Relaxed structures: CdSe/Cd0.3125Mg0.6875S0.9375Se0.0625 on Zn0.375Cd0.625Se(110)

Each layer is strained to the substrate's lattice, and an alloy is one quasirandom cell.

Bulk CdSe, strained in its (110) plane (CdSe), relaxed in r2SCAN+rVV10:
{"group": "Imm2", "cell": {"a": 4.2, "b": 4.464, "c": 5.94}, "sites": [["Cd", "2b", 0, 0.5, 0.0074], ["Se", "2a", 0, 0, 0.2426]]}

A superlattice of the two layers (42 Cd, 22 Mg, 30 S and 34 Se atoms), relaxed in r2SCAN:
128
Lattice="8.4004 0 0 0 11.88 0 0 0 33.5666" pbc="T T T"
Cd 0.018 0.078 1.095
Cd 4.182 0.084 1.08
Se 2.101 4.378 1.076
Se 6.3 4.401 1.111
Cd 0.009 5.985 1.077
Cd 4.192 5.986 1.08
Se 2.101 10.346 1.067
Se 6.299 10.386 1.114
Se 4.2 1.449 3.344
Se 0 1.453 3.349
Cd 2.101 3.03 3.344
Se 0.001 7.389 3.319
Se 4.2 7.39 3.321
Cd 2.1 8.975 3.327
Cd 6.301 8.971 3.346
Cd 6.299 3.033 3.361
Cd 0.001 0.053 5.58
Cd 4.199 0.053 5.58
Se 2.1 4.428 5.578
Se 6.3 4.431 5.588
Cd 0.001 6.004 5.569
Cd 4.199 6.004 5.569
Se 2.1 10.357 5.573
Se 6.3 10.36 5.586
Se 0.001 1.454 7.812
Se 4.199 1.452 7.816
Cd 2.101 3.029 7.816
Cd 6.3 3.026 7.817
Se 0.001 7.391 7.812
Se 4.199 7.392 7.81
Cd 2.1 8.965 7.813
Cd 6.3 8.963 7.822
Cd 0.001 0.055 10.044
Se 6.3 4.427 10.048
Cd 4.199 6 10.05
Cd 4.199 0.057 10.054
Se 2.1 4.424 10.055
Cd 0.001 6 10.053
Se 2.101 10.361 10.051
Se 6.3 10.362 10.057
Se 0.001 1.457 12.274
Se 4.199 1.454 12.292
Cd 2.101 3.033 12.297
Cd 6.299 3.029 12.281
Se 0.001 7.398 12.291
Se 4.199 7.4 12.285
Cd 2.1 8.975 12.293
Cd 6.3 8.973 12.299
Cd 0.001 0.063 14.507
Cd 4.2 0.071 14.537
Se 2.101 4.425 14.54
Se 6.3 4.43 14.509
Cd 0.001 6.011 14.534
Cd 4.2 6.007 14.521
Se 2.102 10.364 14.537
Se 6.299 10.363 14.544
Se 0 1.48 16.73
Se 4.201 1.432 16.802
Cd 2.116 3.058 16.804
Cd 6.284 3.056 16.764
Se 0.002 7.377 16.795
Se 4.198 7.357 16.783
Cd 2.108 8.961 16.776
Cd 6.293 8.96 16.784
S 6.299 4.592 18.797
Cd 0.006 11.771 18.848
S 2.102 4.541 18.896
Mg 0.012 5.888 18.884
Mg 4.188 5.888 18.883
S 2.164 10.384 18.892
S 6.239 10.392 18.898
Mg 4.194 11.792 18.87
S 4.123 1.509 20.731
Cd 6.287 2.91 20.73
S 0.072 1.558 20.783
Mg 2.108 2.972 20.792
S 4.187 7.442 20.8
S 0.014 7.451 20.796
Mg 2.105 8.829 20.787
Mg 6.295 8.808 20.779
S 6.301 10.352 22.701
S 2.104 4.475 22.761
Se 6.296 4.551 22.811
Mg 0.084 5.95 22.759
Mg 4.115 5.948 22.758
S 2.099 10.301 22.769
Cd 0.015 11.824 22.77
Cd 4.185 11.829 22.768
S 0.01 1.596 24.739
Mg 2.109 2.97 24.735
S 0.079 7.404 24.745
S 4.118 7.392 24.743
Mg 2.105 8.848 24.746
Cd 6.293 8.794 24.733
S 4.19 1.547 24.786
Mg 6.291 2.916 24.789
S 6.299 4.551 26.636
S 2.102 4.492 26.688
Mg 0.017 5.89 26.693
Mg 4.183 5.891 26.695
S 2.167 10.357 26.684
S 6.239 10.404 26.735
Cd 0.02 11.795 26.686
Mg 4.182 11.832 26.676
S 4.122 1.507 28.58
Cd 6.287 2.918 28.618
Mg 2.109 2.977 28.635
S 0.013 7.444 28.625
S 4.19 7.432 28.635
Mg 2.107 8.832 28.622
Mg 6.295 8.814 28.627
S 0.073 1.554 28.655
S 6.302 10.359 30.538
S 2.103 4.481 30.597
Mg 0.084 5.946 30.597
Mg 4.116 5.945 30.607
S 2.101 10.299 30.602
Cd 0.018 11.812 30.639
Cd 4.184 11.817 30.61
Se 6.298 4.555 30.699
Mg 2.099 2.932 32.53
S 0.077 7.436 32.543
S 4.123 7.439 32.549
S 0.015 1.58 32.6
S 4.187 1.58 32.576
Mg 6.303 2.868 32.627
Mg 2.1 8.841 32.566
Cd 6.3 8.801 32.56
